Relaxed structures: Fm-3m VN(100) on P42/mnm Ti2N(110)

7 cells of VN(100) on 3 of Ti2N(110), with [011] along [001]; the film is strained by +4.3% and +3.1% in the plane and −1.8% along its normal. The learned potential PET-MAD placed the film on the substrate, for up to three pairs of terminations. DFT then relaxed up to 6 Å on each side of the interface, with the rest of the substrate held and the rest of the film rigid, and the same atoms of each slab alone.

The interface (66 N, 48 Ti and 42 V atoms), relaxed in r2SCAN+rVV10:
156
Lattice="3.0236 0 0 0 20.9298 0 0 0 38.4" pbc="T T F"
N 3.022 6.972 7.082
N 3.022 13.948 7.082
N 3.022 20.925 7.082
Ti 1.511 1.412 7.3
N 1.51 3.483 7.284
Ti 1.512 5.556 7.3
Ti 1.511 8.388 7.3
N 1.51 10.46 7.284
Ti 1.512 12.533 7.3
Ti 1.511 15.365 7.3
N 1.51 17.436 7.284
Ti 1.512 19.509 7.3
Ti 0 3.485 8.551
Ti 0 10.462 8.551
Ti 0 17.439 8.551
Ti 0 6.972 9.242
Ti 0 13.949 9.242
Ti 0 20.926 9.242
N 3.023 3.486 10.633
N 3.023 10.463 10.633
N 3.023 17.439 10.633
Ti 1.512 2.065 10.655
Ti 1.511 4.904 10.658
N 1.512 6.972 10.664
Ti 1.512 9.042 10.655
Ti 1.511 11.881 10.658
N 1.512 13.948 10.664
Ti 1.512 16.018 10.655
Ti 1.511 18.857 10.658
N 1.512 20.925 10.664
Ti 0 0 12.052
Ti 0 6.977 12.052
Ti 0 13.953 12.052
Ti 0 3.488 12.702
Ti 0 10.465 12.702
Ti 0 17.442 12.702
N 0 0 14.121
Ti 1.512 1.419 14.121
N 1.512 3.488 14.121
Ti 1.512 5.558 14.121
N 0 6.977 14.121
Ti 1.512 8.396 14.121
N 1.512 10.465 14.121
Ti 1.512 12.534 14.121
N 0 13.953 14.121
Ti 1.512 15.372 14.121
N 1.512 17.442 14.121
Ti 1.512 19.511 14.121
Ti 3.022 3.497 15.491
Ti 3.023 10.448 15.485
Ti 0.002 17.385 15.552
Ti 0.002 0.07 16.202
Ti 3.019 6.961 16.188
Ti 0.002 13.981 16.275
Ti 1.509 2.153 17.549
N 3.02 3.535 17.493
Ti 1.505 4.941 17.54
Ti 1.508 8.987 17.516
N 3.023 10.404 17.469
Ti 1.517 18.944 17.539
Ti 1.513 11.805 17.555
N 0.008 17.442 17.632
N 1.514 0.096 17.655
N 1.503 6.963 17.651
N 1.516 13.895 17.723
Ti 1.519 16.047 17.686
Ti 0.003 0.21 19.076
Ti 3.012 6.962 19.082
Ti 0.006 13.552 19.182
Ti 3.014 3.671 19.525
Ti 0.002 10.212 19.495
Ti 0.016 18.082 19.598
N 0.003 0.665 21.109
N 2.999 6.914 21.109
N 0.002 13.093 21.152
N 0.034 15.953 21.161
V 1.52 2.004 21.341
N 2.868 3.845 21.403
V 1.496 5.524 21.363
V 1.518 8.326 21.365
N 2.929 9.95 21.389
V 1.551 11.661 21.351
V 1.553 14.674 21.415
N 2.997 18.725 21.45
V 1.535 20.212 21.447
V 1.547 17.159 21.565
V 2.882 0.89 23.208
V 2.863 6.866 23.19
V 2.926 12.779 23.157
N 1.348 2.343 23.293
V 2.65 3.87 23.326
N 1.339 5.404 23.311
N 1.356 8.351 23.305
V 2.702 9.891 23.319
N 1.371 11.376 23.328
N 1.46 14.345 23.327
V 2.965 15.843 23.322
V 2.851 18.834 23.426
N 1.397 20.327 23.368
N 1.428 17.356 23.475
N 3.01 0.896 25.279
N 2.943 3.88 25.322
V 1.565 5.439 25.341
N 2.986 6.882 25.273
V 1.547 8.333 25.337
N 2.944 9.877 25.326
N 0.028 12.85 25.262
N 0.007 15.799 25.339
V 1.574 2.323 25.355
V 1.615 11.463 25.388
V 1.623 14.27 25.387
V 1.709 17.309 25.438
N 0.012 18.849 25.384
V 1.618 20.362 25.365
V 2.82 0.895 27.318
N 1.309 2.39 27.318
V 2.82 3.885 27.318
N 1.309 5.38 27.318
V 2.82 6.875 27.318
N 1.309 8.37 27.318
V 2.82 9.865 27.318
N 1.309 11.36 27.318
V 2.82 12.855 27.318
N 1.309 14.35 27.318
V 2.82 15.845 27.318
N 1.309 17.34 27.318
V 2.82 18.835 27.318
N 1.309 20.33 27.318
N 2.832 0.902 29.327
N 2.832 3.892 29.327
N 2.832 6.882 29.327
N 2.832 9.872 29.327
N 2.832 12.862 29.327
N 2.832 15.852 29.327
N 2.832 18.841 29.327
V 1.322 2.396 29.393
V 1.322 5.386 29.393
V 1.322 8.376 29.393
V 1.322 11.366 29.393
V 1.322 14.356 29.393
V 1.322 17.346 29.393
V 1.322 20.336 29.393
V 2.827 0.9 31.186
V 2.827 3.89 31.186
V 2.827 6.88 31.186
V 2.827 9.87 31.186
V 2.827 12.86 31.186
V 2.827 15.85 31.186
V 2.827 18.84 31.186
N 1.318 2.397 31.4
N 1.318 5.387 31.4
N 1.318 8.377 31.4
N 1.318 11.367 31.4
N 1.318 14.357 31.4
N 1.318 17.347 31.4
N 1.318 20.337 31.4

The strained slab of Fm-3m VN(100) alone (42 N and 42 V atoms), relaxed in r2SCAN+rVV10:
84
Lattice="3.0236 0 0 0 20.9298 0 0 0 24" pbc="T T F"
N 0.014 0.859 6.843
N 0.086 6.827 6.835
N 0.076 15.83 6.83
N 2.706 9.832 6.974
N 2.663 12.816 6.965
N 2.829 3.835 7.059
N 2.852 18.816 7.059
V 1.546 2.212 7.167
V 1.606 5.444 7.164
V 1.627 8.167 7.159
V 0.816 11.342 7.162
V 1.612 14.503 7.156
V 1.598 17.223 7.162
V 1.535 20.428 7.169
V 2.788 0.865 8.927
V 2.822 6.806 8.903
V 2.815 15.852 8.899
N 1.304 2.342 9.038
N 1.32 5.327 9.038
N 1.335 8.309 9.026
N 1.222 11.324 9.038
V 2.683 12.711 9.046
N 1.327 14.349 9.02
N 1.315 17.33 9.038
N 1.305 20.311 9.039
V 2.725 3.836 9.106
V 2.691 9.936 9.059
V 2.728 18.818 9.11
N 2.936 0.864 11.004
N 2.969 6.801 10.98
N 2.862 9.797 11.048
N 2.854 12.86 11.045
N 2.952 15.855 10.978
V 1.535 2.331 11.061
N 2.954 3.847 11.075
V 1.573 5.382 11.067
V 1.472 8.161 11.098
V 1.454 11.327 11.076
V 1.432 14.502 11.096
V 1.567 17.273 11.067
N 2.95 18.807 11.077
V 1.534 20.332 11.061
V 2.78 0.859 13.026
N 1.269 2.354 13.026
V 2.78 3.849 13.026
N 1.269 5.344 13.026
V 2.78 6.839 13.026
N 1.269 8.334 13.026
V 2.78 9.829 13.026
N 1.269 11.324 13.026
V 2.78 12.819 13.026
N 1.269 14.314 13.026
V 2.78 15.809 13.026
N 1.269 17.304 13.026
V 2.78 18.799 13.026
N 1.269 20.294 13.026
N 2.792 0.865 15.035
N 2.792 3.855 15.035
N 2.792 6.845 15.035
N 2.792 9.835 15.035
N 2.792 12.825 15.035
N 2.792 15.815 15.035
N 2.792 18.805 15.035
V 1.282 2.36 15.102
V 1.282 5.35 15.102
V 1.282 8.34 15.102
V 1.282 11.33 15.102
V 1.282 14.32 15.102
V 1.282 17.31 15.102
V 1.282 20.3 15.102
V 2.786 0.863 16.894
V 2.786 3.853 16.894
V 2.786 6.843 16.894
V 2.786 9.833 16.894
V 2.786 12.823 16.894
V 2.786 15.813 16.894
V 2.786 18.803 16.894
N 1.278 2.361 17.108
N 1.278 5.351 17.108
N 1.278 8.341 17.108
N 1.278 11.331 17.108
N 1.278 14.321 17.108
N 1.278 17.311 17.108
N 1.278 20.301 17.108

The interface (66 N, 48 Ti and 42 V atoms), relaxed in r2SCAN+rVV10:
156
Lattice="3.0236 0 0 0 20.9298 0 0 0 38.4" pbc="T T F"
Ti 0 6.96 6.69
Ti 0 13.937 6.69
Ti 0 20.914 6.69
N 0 3.478 7.964
N 1.512 6.969 7.98
N 0 10.454 7.964
N 1.512 13.946 7.98
N 0 17.431 7.964
N 1.512 20.923 7.98
Ti 1.512 2.092 8.058
Ti 1.513 4.868 8.061
Ti 1.512 9.069 8.058
Ti 1.513 11.845 8.061
Ti 1.512 16.046 8.058
Ti 1.513 18.822 8.061
Ti 0 6.971 9.42
Ti 0 13.948 9.42
Ti 0 20.924 9.42
Ti 3.023 3.485 10.091
Ti 3.023 10.462 10.091
Ti 3.023 17.438 10.091
Ti 1.512 1.412 11.489
N 1.512 3.483 11.498
Ti 1.512 5.558 11.489
N 0 6.974 11.485
Ti 1.512 8.388 11.489
N 1.512 10.46 11.498
Ti 1.512 12.534 11.489
N 0 13.951 11.485
Ti 1.512 15.365 11.489
N 1.512 17.437 11.498
Ti 1.512 19.511 11.489
N 0 20.927 11.485
Ti 0 3.488 12.896
Ti 0 10.465 12.896
Ti 0 17.442 12.896
Ti 0 0 13.547
Ti 0 6.977 13.547
Ti 0 13.953 13.547
N 1.51 0.005 14.939
Ti 1.509 2.078 14.938
Ti 1.509 4.899 14.938
N 1.51 6.972 14.939
N 3.021 3.488 14.952
Ti 1.512 9.055 14.993
N 0 10.471 14.972
Ti 1.512 11.891 14.969
N 1.513 13.953 14.992
Ti 1.512 16.014 14.973
N 0 17.436 14.973
Ti 1.512 18.852 14.993
Ti 3.02 0.059 16.333
Ti 3.02 6.919 16.333
Ti 0.002 13.951 16.444
Ti 3.017 3.488 17.019
Ti 0.002 10.51 17.051
Ti 0.002 17.397 17.053
Ti 1.507 8.317 18.31
Ti 1.507 19.59 18.308
N 3.016 0.044 18.433
N 1.502 3.489 18.402
N 3.016 6.934 18.431
N 1.514 10.423 18.432
N 1.514 17.483 18.435
Ti 1.501 1.389 18.473
Ti 1.502 5.588 18.47
Ti 1.514 12.558 18.516
Ti 1.514 15.348 18.508
N 0.003 13.954 18.629
Ti 3.004 3.492 19.811
Ti 3.022 10.114 19.836
Ti 3.023 17.8 19.84
N 0.002 0.394 21.518
N 3.023 6.598 21.518
N 0.069 12.571 21.565
N 0.072 15.365 21.553
V 1.509 1.686 21.711
N 2.918 3.498 21.721
V 1.506 5.303 21.711
V 1.509 7.913 21.701
N 2.972 9.619 21.712
N 2.974 18.308 21.714
V 1.51 20.007 21.703
V 1.568 11.329 21.842
V 1.573 16.601 21.847
V 1.608 13.967 21.855
V 2.983 0.502 23.627
V 2.772 3.497 23.641
V 2.978 6.495 23.627
N 1.468 8.012 23.642
N 1.47 19.913 23.644
N 1.444 1.974 23.652
N 1.443 5.021 23.653
V 2.844 9.549 23.653
V 2.985 12.387 23.683
N 1.507 13.964 23.728
V 2.986 15.537 23.681
V 2.846 18.376 23.656
N 1.436 10.98 23.761
N 1.438 16.947 23.764
N 0.011 0.493 25.677
V 1.655 2.023 25.713
N 0.048 3.498 25.666
V 1.657 4.973 25.712
N 0.007 6.505 25.677
V 1.647 8.051 25.722
N 0.084 9.485 25.679
N 0.045 12.468 25.7
N 0.047 15.46 25.698
N 0.085 18.442 25.68
V 1.655 19.882 25.725
V 1.724 10.947 25.768
V 1.656 13.968 25.759
V 1.724 16.98 25.769
V 2.889 0.503 27.682
N 1.377 1.998 27.682
V 2.889 3.494 27.682
N 1.377 4.989 27.682
V 2.889 6.484 27.682
N 1.377 7.978 27.682
V 2.889 9.473 27.682
N 1.377 10.968 27.682
V 2.889 12.463 27.682
N 1.377 13.958 27.682
V 2.889 15.453 27.682
N 1.377 16.948 27.682
V 2.889 18.443 27.682
N 1.377 19.938 27.682
N 2.901 0.51 29.691
N 2.901 3.5 29.691
N 2.901 6.49 29.691
N 2.901 9.48 29.691
N 2.901 12.47 29.691
N 2.901 15.46 29.691
N 2.901 18.45 29.691
V 1.391 2.004 29.758
V 1.391 4.994 29.758
V 1.391 7.984 29.758
V 1.391 10.974 29.758
V 1.391 13.964 29.758
V 1.391 16.954 29.758
V 1.391 19.944 29.758
V 2.895 0.508 31.55
V 2.895 3.498 31.55
V 2.895 6.488 31.55
V 2.895 9.478 31.55
V 2.895 12.468 31.55
V 2.895 15.458 31.55
V 2.895 18.448 31.55
N 1.387 2.006 31.764
N 1.387 4.995 31.764
N 1.387 7.986 31.764
N 1.387 10.976 31.764
N 1.387 13.965 31.764
N 1.387 16.955 31.764
N 1.387 19.945 31.764
